Relaxed structures: amorphous Zn45In34Sn21 oxide

A learned potential made each cell by melting and quenching, and DFT then relaxed it at 0 K.

A cell of the glass, with its volume free (In14O58Sn9Zn19), relaxed in r2SCAN+rVV10:
100
Lattice="10.8 0 0 0 10.8 0 0 0 10.8" pbc="T T T"
O 3.963 4.157 0.14
In 1.386 9.875 0.116
O 9.16 5.013 0.244
In 7.868 1.879 0.685
O 5.469 8.737 0.651
O 0.943 6.025 0.93
Zn 2.784 1.836 1.104
O 7.73 10.652 1.088
O 4.506 0.737 1.215
Zn 3.843 7.69 1.155
In 6.8 7.241 1.38
Zn 5.317 4.582 1.462
O 10.283 8.38 1.518
O 1.35 0.401 1.685
O 9.526 2.492 1.841
O 2.306 8.648 1.78
O 7.013 3.51 1.915
Sn 8.815 4.384 2.108
Zn 1.165 4.514 2.142
O 4.941 6.532 2.25
Zn 8.918 9.556 2.308
In 5.821 10.267 2.312
O 1.876 2.841 2.405
Sn 0.945 7.375 2.498
O 7.911 6.065 2.711
Zn 0.115 1.512 2.792
Zn 2.598 10.314 2.905
O 7.245 8.665 3.003
O 4.699 4.074 3.248
O 2.218 5.878 3.186
O 10.37 4.773 3.32
O 6.575 1.007 3.671
Zn 6.311 2.988 3.714
O 9.633 10.729 3.709
Zn 3.042 3.217 3.837
O 4.262 10.088 3.76
Sn 4.208 5.933 4.034
O 0.124 7.523 4.299
In 7.6 7.108 4.51
Zn 8.304 0.991 4.619
O 1.605 10.236 4.623
O 0.44 2.352 4.681
O 8.335 2.99 4.677
O 3.176 7.452 4.927
Zn 5.135 0.781 4.995
O 3.411 1.827 5.148
In 10.503 9.411 5.144
Sn 10.047 3.946 5.158
Zn 1.65 6.308 5.174
O 5.775 6.404 5.222
O 3.157 4.641 5.358
O 5.695 2.998 5.658
O 8.574 5.442 5.673
Sn 1.571 1.108 5.827
In 3.547 9.301 5.77
O 8.591 8.443 5.914
O 5.476 10.077 6.148
O 0.462 5.22 6.187
O 10.614 0.244 6.6
O 7.935 1.086 6.734
In 7.449 3.231 6.668
Sn 3.938 3.282 6.685
In 9.789 6.748 6.733
Zn 5.002 6.623 6.982
O 0.541 8.131 6.977
O 2.626 10.719 7.051
In 7.138 9.773 7.21
O 2.004 2.609 7.273
O 9.814 3.17 7.314
O 3.678 7.992 7.527
Zn 0.886 4.068 7.783
O 4.436 4.945 7.872
O 6.325 7.791 8.038
Sn 9.529 1.145 8.101
O 4.873 2.324 8.224
Zn 10.687 9.446 8.273
O 7.19 4.338 8.412
In 1.983 7.292 8.453
O 8.766 9.998 8.565
Zn 2.164 0.866 8.662
O 9.405 6.128 8.673
O 1.34 5.4 9.01
In 7.388 6.421 9.122
O 6.02 10.363 9.184
O 0.36 0.329 9.253
Zn 9.087 4.083 9.292
In 4.703 8.637 9.337
Sn 5.365 3.982 9.447
O 8.911 2.189 9.667
O 0.621 8.316 9.741
O 3.241 10.1 9.822
Sn 4.712 0.94 9.979
O 2.937 1.932 10.025
O 3.377 7.129 10.137
Zn 7.641 9.697 10.208
O 6.126 2.353 10.429
Zn 2.564 5.329 10.506
O 6.178 5.605 10.592
In 10.101 6.902 10.634
O 8.111 7.816 10.59

A cell of the glass, with its volume free (In14O58Sn9Zn19), relaxed in r2SCAN+rVV10:
100
Lattice="10.7502 0 0 0 10.7502 0 0 0 10.7502" pbc="T T T"
Zn 0.989 0.677 0.023
O 9.279 4.246 0.044
In 5.979 7.022 0.21
Zn 8.723 2.359 0.28
Zn 5.63 4.243 0.369
Sn 9.133 8.897 0.361
O 10.07 7.162 0.471
O 2.808 0.296 1.019
O 2.288 8.295 1.016
O 4.95 8.654 1.075
Sn 4.331 1.605 1.206
O 10.691 10.087 1.179
In 1.677 3.963 1.285
O 4.884 5.645 1.571
O 7.507 6.727 1.642
Zn 6.229 10.001 1.606
In 9.18 5.583 1.656
O 5.731 2.985 1.825
O 8.078 9.682 1.823
O 8.732 1.883 2.088
Zn 1.555 9.86 2.246
O 3.061 2.799 2.402
In 3.668 7.445 2.434
O 10.74 4.292 2.512
Zn 9.469 0.066 2.625
O 2.374 5.652 2.672
O 5.321 0.578 2.778
Zn 4.21 4.395 2.951
Zn 6.575 5.981 3.174
In 7.004 2.184 3.278
O 10.131 6.782 3.269
Zn 10.004 2.697 3.36
O 7.637 4.271 3.464
O 2.866 9.265 3.54
O 0.53 1.147 3.561
O 5.172 7.159 3.8
Sn 0.826 5.536 4.022
Zn 2.117 2.17 4.058
Zn 4.161 10.558 4.196
O 8.262 0.544 4.264
O 10.569 9.36 4.333
Sn 9.345 7.823 4.831
O 1.619 3.885 4.946
O 4.462 4.206 4.852
O 7.682 6.627 4.938
Zn 1.642 8.729 4.948
Zn 10.199 0.514 5.128
O 9.593 2.822 5.255
O 1.773 6.818 5.265
O 3.337 1.294 5.376
O 6.413 2.031 5.405
In 8.309 4.512 5.428
O 5.401 9.885 5.521
O 10.164 5.57 5.625
In 5.958 7.845 5.56
Sn 7.112 0.107 5.813
Zn 3.133 5.361 5.817
O 8.002 9.017 5.867
Sn 4.668 2.683 6.127
Zn 0.445 3.074 6.344
O 4.356 6.75 6.525
O 10.219 7.92 6.723
O 2.264 9.514 6.67
O 10.21 0.482 7.016
O 7.331 4.697 7.234
Sn 0.23 6.059 7.433
O 2.038 5.239 7.533
Sn 2.906 0.469 7.62
O 1.892 2.302 7.627
O 4.72 1.312 7.706
O 4.499 3.985 7.657
O 6.378 7.858 7.701
O 7.249 0.12 7.816
In 3.265 7.773 7.949
In 0.402 9.539 7.859
O 10.246 3.965 7.968
In 5.62 5.758 7.993
In 8.385 8.078 7.974
Zn 8.912 0.802 8.494
O 9.303 6.295 8.587
O 1.258 7.612 8.606
O 3.987 9.597 8.794
Zn 0.311 2.57 9.023
In 2.835 3.841 8.998
Sn 8.425 4.466 8.964
In 6.006 9.733 9.042
O 1.67 10.638 9.11
Zn 5.813 2.01 9.227
O 9.517 9.408 9.175
O 7.656 2.56 9.291
O 4.392 6.751 9.442
O 6.688 5.254 9.836
O 9.974 1.312 9.983
O 7.332 8.478 10.093
O 4.363 2.938 10.295
O 2.012 5.179 10.429
O 1.596 2.587 10.485
O 5.659 0.472 10.645
In 1.259 7.02 10.611
Zn 3.479 9.517 10.731

A cell of the glass, with its volume free (In14O58Sn9Zn19), relaxed in r2SCAN+rVV10:
100
Lattice="10.8471 0 0 0 10.8471 0 0 0 10.8471" pbc="T T T"
In 2.591 0.142 0.105
Zn 5.856 6.244 0.147
In 5.747 9.14 0.34
O 0.871 6.552 0.428
Zn 7.703 0.854 0.589
O 6.427 2.411 0.844
In 2.908 3.595 0.766
O 7.376 7.732 0.787
Zn 0.674 8.417 0.949
O 9.362 1.763 0.962
In 2.924 6.854 1.02
O 1.734 1.766 1.144
O 9.007 5.302 1.109
In 0.209 4.967 1.598
O 4.628 7.895 1.644
O 9.868 8.927 1.707
O 6.534 10.529 1.742
In 7.308 4.183 1.837
O 5.59 5.25 1.816
O 3.641 0.009 2.028
Zn 5.235 1.274 2.122
O 2.433 5.082 2.309
In 8.67 7.104 2.292
O 3.922 2.793 2.555
O 2.016 8.146 2.606
Sn 9.633 1.938 2.913
O 0.147 3.377 2.992
Zn 3.688 9.185 3.032
In 2.221 1.211 3.073
Zn 5.611 6.738 3.108
O 0.255 0.547 3.232
O 8.078 3.088 3.423
O 10.347 6.172 3.45
O 7.436 6.02 3.625
Sn 9.97 9.781 3.596
O 8.587 0.373 3.771
In 6.801 9.921 3.758
Sn 3.468 4.269 3.926
O 8.422 8.517 4.01
O 5.835 0.888 4.149
In 1.199 7.169 4.22
O 5.271 8.565 4.165
Zn 10.808 4.52 4.556
O 4.556 5.821 4.582
O 2.498 2.552 4.741
O 2.986 10.589 4.697
Zn 7.028 2.345 4.859
O 0.306 9.004 4.928
O 1.802 5.191 4.967
O 5.12 3.306 5.144
In 4.243 1.366 5.343
In 8.529 6.441 5.323
Zn 4.363 7.619 5.582
O 2.475 7.792 5.772
O 10.263 3.253 5.867
Sn 1.86 9.703 6.173
O 10.474 6.626 6.293
In 1.257 2.46 6.432
O 7.761 4.708 6.375
In 5.687 4.895 6.359
O 0.806 0.524 6.524
O 7.742 1.91 6.591
Zn 1.64 5.938 6.776
O 7.947 7.639 6.92
O 5.113 6.76 7.117
O 3.68 1.532 7.319
Sn 8.97 3.399 7.392
O 6.246 10.086 7.465
Sn 9.783 8.06 7.612
O 9.24 10.036 7.629
O 1.748 3.976 7.697
O 3.316 9.595 7.675
O 0.733 8.952 7.795
Zn 6.359 8.081 7.917
Sn 7.812 0.485 8.128
Sn 4.662 0.11 8.33
Zn 10.835 0.103 8.281
O 4.987 4.239 8.255
Zn 3.308 3.204 8.396
O 2.171 6.483 8.527
O 9.809 4.753 8.62
O 9.3 1.838 8.704
O 6.187 1.544 8.832
Zn 4.151 6.165 8.798
Zn 2.241 8.392 8.919
Zn 0.856 5.165 9.298
O 9.456 7.493 9.504
O 1.101 0.762 9.611
O 5.479 7.67 9.625
Sn 5.795 3.199 9.88
Zn 8.779 5.647 9.98
O 7.704 10.367 10.023
O 3.904 2.513 10.126
O 7.015 4.734 10.213
O 4.504 10.541 10.222
O 3.815 5.398 10.609
Zn 8.673 8.827 10.612
Zn 0.108 2.058 10.662
O 0.908 3.881 10.741
O 2.208 8.907 10.76

A cell of the glass, with its volume free (In14O55Sn8Zn18), relaxed in r2SCAN+rVV10:
95
Lattice="10.7122 0 0 0 10.7122 0 0 0 10.7122" pbc="T T T"
O 6.008 7.224 0.106
Zn 7.103 0.478 0.298
Zn 4.859 8.74 0.379
O 0.512 8.701 0.649
O 0.356 6.068 1.007
O 5.282 3.937 1.081
In 2.006 4.755 1.194
O 5.141 1.095 1.265
O 2.699 2.764 1.403
O 8.535 7.306 1.36
In 2.052 9.791 1.52
Zn 9.086 3.384 1.647
O 6.401 9.712 1.709
O 0.4 0.552 1.848
O 8.213 1.561 1.867
Sn 10.353 7.594 2.113
O 3.868 8.795 2.153
In 6.309 2.696 2.331
O 0.17 3.299 2.385
Zn 7.436 8.436 2.545
Sn 1.638 1.893 2.874
Sn 4.905 10.532 2.888
Sn 9.444 0.507 3.076
O 2.45 5.475 3.096
Zn 3.042 7.337 3.143
O 2.821 0.24 3.23
O 7.833 3.969 3.196
O 1.245 8.318 3.256
O 9.263 9.244 3.271
O 9.977 6.226 3.629
O 5.639 1.521 3.885
Zn 8.023 5.795 3.971
In 0.371 4.432 4.071
O 7.353 7.572 4.213
O 0.341 0.748 4.415
O 2.056 3.028 4.483
O 5.442 9.637 4.593
Zn 1.454 9.867 4.626
O 8.377 1.14 4.776
O 3.921 6.987 4.851
Zn 0.418 7.199 4.993
In 3.269 4.972 5.101
Zn 5.651 7.736 5.053
Zn 6.566 0.413 5.211
Zn 8.641 8.672 5.223
In 7.836 3.215 5.286
O 9.944 3.306 5.558
O 1.248 5.554 5.624
O 7.17 5.151 5.666
O 1.386 8.554 6.026
O 4.26 3.449 6.063
O 9.48 7.093 6.204
Zn 2.639 2.387 6.334
In 10.082 1.092 6.35
O 9.426 9.834 6.526
Zn 3.012 7.638 6.572
Zn 0.031 4.615 6.856
O 6.379 7.708 6.945
O 6.412 0.114 7.055
O 1.555 0.994 7.195
O 6.967 2.804 7.179
O 3.657 5.979 7.341
Zn 5.335 4.289 7.398
In 7.861 6.223 7.353
O 1.645 3.693 7.546
In 10.451 8.3 7.61
O 3.682 9.233 7.558
Sn 5.635 9.253 7.855
O 9.304 4.741 8.081
Zn 5.777 1.527 8.155
O 9.573 1.938 8.298
O 6.664 4.989 8.717
Sn 2.499 5.145 8.735
O 0.976 6.582 8.661
Sn 2.522 10.522 8.692
O 4.01 1.173 8.878
Sn 8.044 3.269 8.896
O 0.864 9.378 8.867
In 0.756 2.412 8.987
O 8.941 7.315 8.975
O 4.133 3.967 9.21
O 6.13 9.622 9.699
O 6.708 2.057 9.835
In 10.071 5.654 9.923
O 1.12 4.172 10.035
O 1.442 0.864 10.125
Zn 1.79 7.772 10.076
Zn 10.528 10.382 10.345
In 5.315 5.41 10.364
In 7.776 8.315 10.374
O 3.097 9.338 10.365
O 3.102 6.123 10.518
In 4.208 2.373 10.648
O 8.856 4.035 10.605
O 8.714 10.144 10.639

A cell of the glass, with its volume free (In14O58Sn9Zn19), relaxed in r2SCAN+rVV10:
100
Lattice="10.7182 0 0 0 10.7182 0 0 0 10.7182" pbc="T T T"
In 2.781 9.648 0.191
O 10.248 0.7 0.265
Zn 9.79 8.493 0.335
Zn 8.371 1.36 0.392
Zn 3.608 6.488 0.373
O 1.022 8.18 0.448
In 4.041 1.943 0.595
Sn 6.251 4.411 0.644
O 8.81 6.828 0.555
In 0.604 2.447 0.692
O 5.459 6.226 0.902
O 7.145 2.738 1.143
O 6.512 8.952 1.051
O 9.886 3.809 1.36
O 2.921 0.422 1.643
O 3.33 8.067 1.691
O 2.171 5.626 1.757
O 4.583 3.464 1.945
O 9.181 9.348 1.968
O 5.808 0.523 2.1
Zn 10.438 0.076 2.353
O 8.664 1.159 2.431
Zn 8.503 6.815 2.432
Sn 1.406 7.398 2.366
In 5.31 7.829 2.404
O 7.362 4.994 2.592
Sn 7.427 10.067 2.614
Sn 8.444 3.221 2.652
O 0.931 1.71 2.759
O 1.029 9.318 3.019
In 3.337 4.778 3.208
O 10.309 6.902 3.341
In 5.332 1.985 3.422
O 7.23 7.967 3.381
In 2.717 10.439 3.635
O 4.801 6.231 3.832
O 4.476 9.27 3.972
O 9.646 3.805 4.189
O 7.087 2.787 4.257
Sn 0.448 2.596 4.464
O 2.071 7.088 4.499
O 1.939 4.027 4.643
In 6.296 4.859 4.601
O 7.238 10.337 4.622
O 3.895 1.13 4.733
O 4.529 3.673 4.667
Zn 9.7 5.648 4.753
Zn 0.348 8.483 4.768
O 9.866 1.095 4.894
In 4.019 7.705 5.223
O 7.839 5.869 5.432
In 7.708 8.053 5.423
O 1.52 9.899 5.529
In 7.993 1.408 5.655
Zn 5.364 10.291 5.723
Sn 3.233 2.704 5.96
O 9.618 8.425 6.081
O 1.358 1.955 6.162
Zn 0.169 0.259 6.323
In 1.801 5.856 6.281
O 5.89 8.121 6.264
O 10.507 5.636 6.49
O 3.741 6.527 6.95
O 3.925 9.46 6.926
O 6.618 0.534 6.984
O 5.765 4.189 7.113
O 8.063 2.991 7.239
O 2.634 4.153 7.357
Zn 7.618 4.953 7.419
Zn 2.075 9.432 7.359
O 4.134 1.905 7.539
O 1.27 7.684 7.583
O 9.604 0.565 7.724
Sn 10.009 7.224 7.804
O 8.117 6.712 7.984
Sn 4.879 8.141 8.099
In 6.169 2.236 8.238
Zn 9.553 2.444 8.248
Sn 4.345 4.92 8.322
Zn 7.904 10.211 8.3
Zn 2.91 1.202 8.787
O 5.517 6.425 8.906
O 6.5 8.95 9.015
O 1.734 10.424 9.03
Zn 1.43 4.227 9.111
O 9.473 8.868 9.105
O 0.069 6.003 9.303
Zn 10.562 10.511 9.305
O 10.528 3.313 9.519
Zn 1.674 7.15 9.496
O 7.269 0.914 9.626
O 2.877 5.442 9.63
O 3.488 8.147 9.619
O 5.114 3.475 9.814
O 7.593 4.862 9.939
In 7.249 7.098 9.924
O 4.317 0.344 10.011
O 2.322 2.543 10.247
Zn 9.513 4.997 10.481
Zn 6.003 10.282 10.481

A cell of the glass, with its volume free (In14O57Sn9Zn18), relaxed in r2SCAN+rVV10:
98
Lattice="10.688 0 0 0 10.688 0 0 0 10.688" pbc="T T T"
O 0.078 6.296 0.069
Zn 6.614 8.633 0.053
O 5.428 10.642 0.151
O 0.063 3.336 0.369
O 2.116 8.819 0.49
O 5.421 3.308 0.559
O 7.849 7.041 0.573
O 2.587 1.979 0.68
Zn 3.491 3.713 0.659
Zn 3.906 9.437 0.795
In 6.405 5.267 0.948
Zn 1.797 6.918 0.878
O 8.128 1.468 0.988
O 0.28 0.821 1.211
O 9.624 9.117 1.243
In 6.087 1.467 1.406
In 9.634 5 1.357
Zn 0.886 9.675 1.661
O 6.692 8.907 2.065
Sn 1.188 2.424 2.161
O 5.038 6.263 2.245
O 7.766 4.486 2.279
In 9.196 0.39 2.431
Sn 8.448 7.978 2.447
O 2.775 3.876 2.503
O 4.012 9.271 2.716
O 9.74 6.575 2.815
O 1.9 6.732 2.829
O 4.897 1.873 3.01
O 0.032 4.053 3.039
Sn 5.474 7.914 3.345
O 7.378 0.87 3.501
O 2.364 1.397 3.567
In 3.486 5.532 3.583
O 1.03 9.632 3.629
O 10.367 1.534 3.761
Zn 2.42 8.389 3.755
O 8.809 9.439 3.878
In 4.176 0.165 4.038
Zn 3.497 2.932 4.14
Zn 7.746 5.162 4.051
O 7.231 7.039 4.072
Zn 6.314 2.49 4.184
In 0.471 6.003 4.249
O 3.919 7.358 4.603
O 4.979 4.265 4.715
In 9.715 3.25 4.778
Zn 10.368 9.062 4.93
O 5.72 9.23 4.923
O 7.702 3.429 5.009
O 2.031 4.875 5.117
In 1.211 1.031 5.249
Sn 7.325 10.437 5.196
O 5.572 1.08 5.497
O 9.379 5.632 5.469
O 0.687 7.656 5.83
O 3.051 10.344 5.821
O 2.988 2.382 6.062
O 0.361 2.774 6.244
In 7.828 7.029 6.286
Zn 4.6 8.147 6.293
O 8.299 9.059 6.436
O 0.16 10.376 6.426
O 8.269 0.913 6.601
Sn 5.344 4.702 6.636
O 5.843 6.698 6.725
Sn 1.912 3.958 6.964
Sn 4.164 1.064 7.057
Zn 7.419 2.565 7.067
Zn 10.432 6.507 7.148
O 7.227 4.485 7.298
In 1.665 9.103 7.269
O 3.636 5.085 7.519
O 5.245 2.756 7.609
O 3.36 8.029 7.804
Sn 9.319 10.286 7.861
O 5.398 10.383 7.854
O 0.877 5.335 7.981
O 8.814 6.862 8.218
O 2.722 0.156 8.468
O 0.018 8.973 8.635
O 2.014 3.093 8.795
Zn 7.749 5.444 8.907
O 10.13 1.158 9.04
Zn 4.114 9.476 8.989
O 7.383 2.048 9.076
In 4.005 6.41 9.147
Zn 6.628 0.257 9.231
Zn 5.813 3.334 9.364
O 8.044 9.577 9.381
O 5.837 5.386 9.589
In 1.48 1.337 9.746
Zn 1.1 4.683 9.786
In 9.551 7.916 10.046
Sn 9.052 2.413 10.205
O 4.825 8.105 10.185
O 8.397 4.316 10.32
O 2.823 5.46 10.598
